Relaxed structures from a DFT study of Cu(hfac)2 adsorbed on Al-terminated θ-CuAl2(001) precovered with 2.7 CH3 per nm²

They can include metastable forms and reference structures, such as a clean host or a free molecule. Learned potentials proposed many of the starting structures, and made any amorphous part.

A slab (Al80C15Cu31F12H17O4), relaxed in rev-vdW-DF2 with the first 60 atoms held:
159
Lattice="13.5152 0 0 0 13.5152 0 0 0 25" pbc="T T F"
Al 2.275 0.068 6
Al 5.474 0.428 6
Al 13.447 2.275 6
Al 3.131 2.635 6
Al 7.681 2.771 6
Al 10.88 3.131 6
Al 5.338 4.978 6
Al 8.537 5.338 6
Al 13.087 5.474 6
Al 2.771 5.834 6
Al 10.744 7.681 6
Al 0.428 8.041 6
Al 4.978 8.177 6
Al 8.177 8.537 6
Al 2.635 10.384 6
Al 5.834 10.744 6
Al 10.384 10.88 6
Al 0.068 11.24 6
Al 8.041 13.087 6
Al 11.24 13.447 6
Cu 0 0 7.218
Cu 9.461 1.352 7.218
Cu 5.406 2.703 7.218
Cu 1.352 4.055 7.218
Cu 10.812 5.406 7.218
Cu 6.758 6.758 7.218
Cu 2.703 8.109 7.218
Cu 12.164 9.461 7.218
Cu 8.109 10.812 7.218
Cu 4.055 12.164 7.218
Al 3.987 0.924 8.435
Al 7.186 1.284 8.435
Al 11.736 1.419 8.435
Al 1.419 1.779 8.435
Al 9.393 3.627 8.435
Al 12.591 3.987 8.435
Al 3.627 4.122 8.435
Al 6.826 4.482 8.435
Al 1.284 6.33 8.435
Al 4.482 6.69 8.435
Al 9.033 6.826 8.435
Al 12.232 7.186 8.435
Al 6.69 9.033 8.435
Al 9.889 9.393 8.435
Al 0.924 9.529 8.435
Al 4.122 9.889 8.435
Al 12.096 11.736 8.435
Al 1.779 12.096 8.435
Al 6.33 12.232 8.435
Al 9.529 12.591 8.435
Cu 0 0 9.653
Cu 9.461 1.352 9.653
Cu 5.406 2.703 9.653
Cu 1.352 4.055 9.653
Cu 10.812 5.406 9.653
Cu 6.758 6.758 9.653
Cu 2.703 8.109 9.653
Cu 12.164 9.461 9.653
Cu 8.109 10.812 9.653
Cu 4.055 12.164 9.653
Al 2.307 0.136 10.691
Al 7.968 13.121 10.728
Al 13.4 2.298 10.76
Al 3.156 2.639 10.751
Al 7.725 2.829 10.756
Al 2.839 5.805 10.773
Al 10.724 7.664 10.774
Al 0.408 8.019 10.844
Al 8.175 8.516 10.789
Al 2.575 10.428 10.818
Al 5.841 10.678 10.842
Al 11.259 13.432 10.83
Al 5.433 0.449 10.89
Al 10.838 3.168 10.852
Al 5.382 4.957 10.868
Al 8.58 5.383 10.903
Al 13.052 5.423 10.876
Al 5.016 8.131 10.938
Al 10.416 10.875 10.857
Al 0.062 11.259 10.901
Cu 13.51 0.027 12.11
Cu 9.516 1.369 12.083
Cu 5.415 2.661 12.134
Cu 1.302 4.005 12.085
Cu 2.716 8.145 12.1
Cu 8.141 10.757 12.109
Cu 4.118 12.174 12.139
Cu 10.793 5.349 12.216
Cu 6.795 6.72 12.202
Cu 12.221 9.539 12.216
Al 1.723 1.708 12.905
Al 11.877 1.702 12.938
Al 9.592 12.58 12.91
Al 7.078 4.315 13.015
Al 1.287 6.253 13.019
Al 12.276 7.151 13.037
Al 9.907 9.071 12.976
Al 4.23 9.895 13.032
Al 1.896 12.3 13.032
Al 6.468 12.307 13.023
Al 7.279 1.286 13.056
Al 3.575 4.029 13.077
Al 4.549 6.48 13.237
Al 7.279 8.819 13.437
Al 0.925 9.415 13.365
Al 12.29 11.796 13.446
Al 4.272 0.84 13.561
Al 9.657 3.422 13.596
Al 12.734 4.263 13.588
Al 8.973 6.456 13.618
O 1.272 11.088 14.299
Cu 2.694 7.807 14.48
O 4.832 9.571 14.653
C 10.474 12.273 14.772
O 4.369 6.77 15.037
O 0.804 8.582 15.012
C 6.126 9.244 15.148
C 0.08 11.482 15.097
H 9.424 12.478 15.088
H 10.666 11.287 15.231
F 1.145 0.126 15.33
F 6.55 11.634 15.288
H 11.056 13.053 15.286
C 4.513 0.759 15.54
C 9.742 2.973 15.548
C 13.145 4.272 15.544
C 9.106 6.289 15.606
H 9.85 1.881 15.659
H 0.592 4.766 15.754
H 5.562 0.85 15.858
H 13.216 3.228 15.891
H 10.064 5.825 15.88
H 4.119 13.326 15.94
H 3.946 1.583 16.002
H 8.8 3.272 16.034
C 5.321 6.996 15.983
C 6.14 8.058 16.047
C 0.049 9.126 15.995
C 6.619 10.419 15.982
C 13.16 10.405 16.024
C 0.52 12.629 16.009
H 10.569 3.451 16.089
H 12.374 4.78 16.14
H 8.3 5.691 16.052
H 9.087 7.295 16.055
F 5.76 4.687 16.304
F 7.918 10.277 16.348
F 12.166 7.266 16.414
F 12.971 13.18 16.645
H 6.894 8.048 16.836
H 12.501 10.716 16.836
C 5.406 5.845 16.954
C 13.079 8.109 16.994
F 1.402 12.242 16.962
F 5.904 10.637 17.103
F 0.579 7.334 17.442
F 4.206 5.6 17.535
F 6.311 6.042 17.934
F 12.473 8.669 18.061

A slab (Al80C15Cu31F12H17O4), relaxed in rev-vdW-DF2 with the first 60 atoms held:
159
Lattice="13.5152 0 0 0 13.5152 0 0 0 25" pbc="T T F"
Al 2.275 0.068 6
Al 5.474 0.428 6
Al 13.447 2.275 6
Al 3.131 2.635 6
Al 7.681 2.771 6
Al 10.88 3.131 6
Al 5.338 4.978 6
Al 8.537 5.338 6
Al 13.087 5.474 6
Al 2.771 5.834 6
Al 10.744 7.681 6
Al 0.428 8.041 6
Al 4.978 8.177 6
Al 8.177 8.537 6
Al 2.635 10.384 6
Al 5.834 10.744 6
Al 10.384 10.88 6
Al 0.068 11.24 6
Al 8.041 13.087 6
Al 11.24 13.447 6
Cu 0 0 7.218
Cu 9.461 1.352 7.218
Cu 5.406 2.703 7.218
Cu 1.352 4.055 7.218
Cu 10.812 5.406 7.218
Cu 6.758 6.758 7.218
Cu 2.703 8.109 7.218
Cu 12.164 9.461 7.218
Cu 8.109 10.812 7.218
Cu 4.055 12.164 7.218
Al 3.987 0.924 8.435
Al 7.186 1.284 8.435
Al 11.736 1.419 8.435
Al 1.419 1.779 8.435
Al 9.393 3.627 8.435
Al 12.591 3.987 8.435
Al 3.627 4.122 8.435
Al 6.826 4.482 8.435
Al 1.284 6.33 8.435
Al 4.482 6.69 8.435
Al 9.033 6.826 8.435
Al 12.232 7.186 8.435
Al 6.69 9.033 8.435
Al 9.889 9.393 8.435
Al 0.924 9.529 8.435
Al 4.122 9.889 8.435
Al 12.096 11.736 8.435
Al 1.779 12.096 8.435
Al 6.33 12.232 8.435
Al 9.529 12.591 8.435
Cu 0 0 9.653
Cu 9.461 1.352 9.653
Cu 5.406 2.703 9.653
Cu 1.352 4.055 9.653
Cu 10.812 5.406 9.653
Cu 6.758 6.758 9.653
Cu 2.703 8.109 9.653
Cu 12.164 9.461 9.653
Cu 8.109 10.812 9.653
Cu 4.055 12.164 9.653
Al 10.706 7.705 10.745
Al 5 8.24 10.7
Al 2.268 0.032 10.817
Al 5.547 0.4 10.761
Al 13.398 2.279 10.782
Al 3.128 2.628 10.831
Al 10.869 3.129 10.806
Al 5.262 5.033 10.815
Al 13.117 5.504 10.806
Al 0.434 8.06 10.814
Al 5.86 10.745 10.762
Al 0.11 11.216 10.835
Al 8.062 13.072 10.818
Al 7.724 2.748 10.928
Al 8.553 5.308 10.863
Al 2.74 5.878 10.928
Al 8.152 8.55 10.85
Al 2.604 10.386 10.899
Al 10.374 10.844 10.868
Al 11.257 13.464 10.881
Cu 5.441 2.762 12.092
Cu 10.829 5.373 12.113
Cu 6.803 6.776 12.13
Cu 2.674 8.158 12.137
Cu 12.14 9.429 12.093
Cu 4.028 12.125 12.092
Cu 9.501 1.355 12.191
Cu 1.419 4.126 12.184
Cu 8.131 10.724 12.163
Cu 0.025 13.497 12.15
Al 4.446 9.809 12.933
Al 4.067 0.89 13.002
Al 1.495 1.798 13.001
Al 12.64 3.79 13.029
Al 6.954 4.516 13.04
Al 9.213 7.079 12.957
Al 12.346 7.082 13.011
Al 12.027 11.731 12.984
Al 4.572 6.889 13.052
Al 6.306 12.138 13.077
Al 9.531 12.549 13.074
Al 7.258 1.086 13.231
Al 3.643 4.017 13.344
Al 0.714 9.087 13.4
Al 10.022 3.429 13.456
Al 1.405 6.336 13.474
Al 2.006 12.676 13.513
Al 11.721 1.117 13.581
Al 6.993 8.901 13.571
Al 10.045 9.624 13.576
O 3.95 5.664 14.314
Cu 5.474 2.481 14.481
O 7.56 4.16 14.652
O 7.082 1.364 15.038
O 3.538 3.126 14.964
C 2.729 5.997 15.109
C 8.854 3.834 15.154
F 9.289 6.209 15.336
C 0.483 9.659 15.286
F 3.584 8.238 15.426
H 0.024 10.656 15.353
C 2.298 12.295 15.439
C 11.85 0.708 15.537
C 10.302 9.877 15.544
C 7.044 8.777 15.56
H 2.75 11.303 15.581
H 12.754 0.109 15.735
H 13.292 8.942 15.736
H 11.172 10.506 15.781
H 3.021 13.046 15.794
H 10.984 0.148 15.917
C 2.738 3.616 15.945
H 6.208 8.146 15.899
H 1.399 9.664 15.885
C 8.048 1.58 15.973
C 8.873 2.636 16.035
C 2.3 4.882 15.991
C 9.348 5.002 16.004
H 7.972 8.353 15.963
H 10.452 8.895 16.022
H 6.904 9.781 15.995
H 9.415 10.342 15.999
H 11.942 1.641 16.116
C 3.128 7.116 16.067
H 1.399 12.369 16.065
F 1.383 1.702 16.275
F 8.453 12.777 16.272
F 10.645 4.833 16.376
H 9.637 2.618 16.815
H 1.591 5.152 16.774
F 2.076 7.49 16.83
C 8.133 0.425 16.938
C 2.255 2.559 16.9
F 4.13 6.749 16.907
F 8.626 5.19 17.131
F 3.282 1.799 17.353
F 6.944 0.195 17.543
F 9.064 0.598 17.896
F 1.607 3.07 17.965

A slab (Al80C5Cu30H15), relaxed in rev-vdW-DF2 with the first 60 atoms held:
130
Lattice="13.5152 0 0 0 13.5152 0 0 0 25" pbc="T T F"
Al 2.275 0.068 6
Al 5.474 0.428 6
Al 13.447 2.275 6
Al 3.131 2.635 6
Al 7.681 2.771 6
Al 10.88 3.131 6
Al 5.338 4.978 6
Al 8.537 5.338 6
Al 13.087 5.474 6
Al 2.771 5.834 6
Al 10.744 7.681 6
Al 0.428 8.041 6
Al 4.978 8.177 6
Al 8.177 8.537 6
Al 2.635 10.384 6
Al 5.834 10.744 6
Al 10.384 10.88 6
Al 0.068 11.24 6
Al 8.041 13.087 6
Al 11.24 13.447 6
Cu 0 0 7.218
Cu 9.461 1.352 7.218
Cu 5.406 2.703 7.218
Cu 1.352 4.055 7.218
Cu 10.812 5.406 7.218
Cu 6.758 6.758 7.218
Cu 2.703 8.109 7.218
Cu 12.164 9.461 7.218
Cu 8.109 10.812 7.218
Cu 4.055 12.164 7.218
Al 3.987 0.924 8.435
Al 7.186 1.284 8.435
Al 11.736 1.419 8.435
Al 1.419 1.779 8.435
Al 9.393 3.627 8.435
Al 12.591 3.987 8.435
Al 3.627 4.122 8.435
Al 6.826 4.482 8.435
Al 1.284 6.33 8.435
Al 4.482 6.69 8.435
Al 9.033 6.826 8.435
Al 12.232 7.186 8.435
Al 6.69 9.033 8.435
Al 9.889 9.393 8.435
Al 0.924 9.529 8.435
Al 4.122 9.889 8.435
Al 12.096 11.736 8.435
Al 1.779 12.096 8.435
Al 6.33 12.232 8.435
Al 9.529 12.591 8.435
Cu 0 0 9.653
Cu 9.461 1.352 9.653
Cu 5.406 2.703 9.653
Cu 1.352 4.055 9.653
Cu 10.812 5.406 9.653
Cu 6.758 6.758 9.653
Cu 2.703 8.109 9.653
Cu 12.164 9.461 9.653
Cu 8.109 10.812 9.653
Cu 4.055 12.164 9.653
Al 10.677 7.726 10.733
Al 2.259 0.016 10.841
Al 5.503 0.404 10.787
Al 13.402 2.27 10.768
Al 3.119 2.588 10.79
Al 7.698 2.784 10.826
Al 10.889 3.107 10.787
Al 5.342 4.992 10.818
Al 8.54 5.344 10.839
Al 13.087 5.504 10.817
Al 2.806 5.839 10.794
Al 0.436 8.074 10.827
Al 4.996 8.201 10.793
Al 5.837 10.723 10.794
Al 0.132 11.223 10.831
Al 8.034 13.074 10.804
Al 8.137 8.562 10.877
Al 2.624 10.386 10.913
Al 10.379 10.86 10.87
Al 11.251 13.46 10.866
Cu 0.007 0.004 12.143
Cu 9.482 1.345 12.137
Cu 5.427 2.723 12.124
Cu 1.339 4.064 12.108
Cu 10.811 5.374 12.108
Cu 6.793 6.788 12.138
Cu 2.686 8.136 12.147
Cu 12.175 9.469 12.119
Cu 4.024 12.149 12.145
Cu 8.125 10.746 12.174
Al 3.99 0.983 13.03
Al 1.444 1.837 13.043
Al 12.502 3.724 12.992
Al 1.2 6.303 13.032
Al 9.178 7.062 12.973
Al 12.161 7.162 13.042
Al 4.389 9.806 13.006
Al 12.04 11.76 12.995
Al 7.155 1.168 13.057
Al 9.375 3.613 13.096
Al 3.647 4.216 13.057
Al 6.901 4.489 13.09
Al 4.513 6.704 13.089
Al 6.323 12.182 13.109
Al 9.531 12.58 13.056
Al 11.644 1.155 13.542
Al 6.943 8.926 13.549
Al 0.717 8.993 13.477
Al 1.951 12.659 13.495
Al 10.044 9.633 13.557
C 0.79 9.274 15.441
C 11.636 0.939 15.531
C 7.041 8.752 15.54
C 10.301 9.91 15.527
C 1.912 12.416 15.466
H 11.272 10.379 15.749
H 1.825 9.287 15.814
H 0.289 10.193 15.773
H 2.445 11.514 15.795
H 12.631 1.199 15.927
H 6.136 8.222 15.879
H 7.918 8.201 15.907
H 0.271 8.421 15.906
H 0.886 12.383 15.862
H 2.417 13.289 15.908
H 11.385 13.439 15.875
H 10.908 1.639 15.974
H 10.269 8.94 16.048
H 7.041 9.749 16.011
H 9.51 10.546 15.954
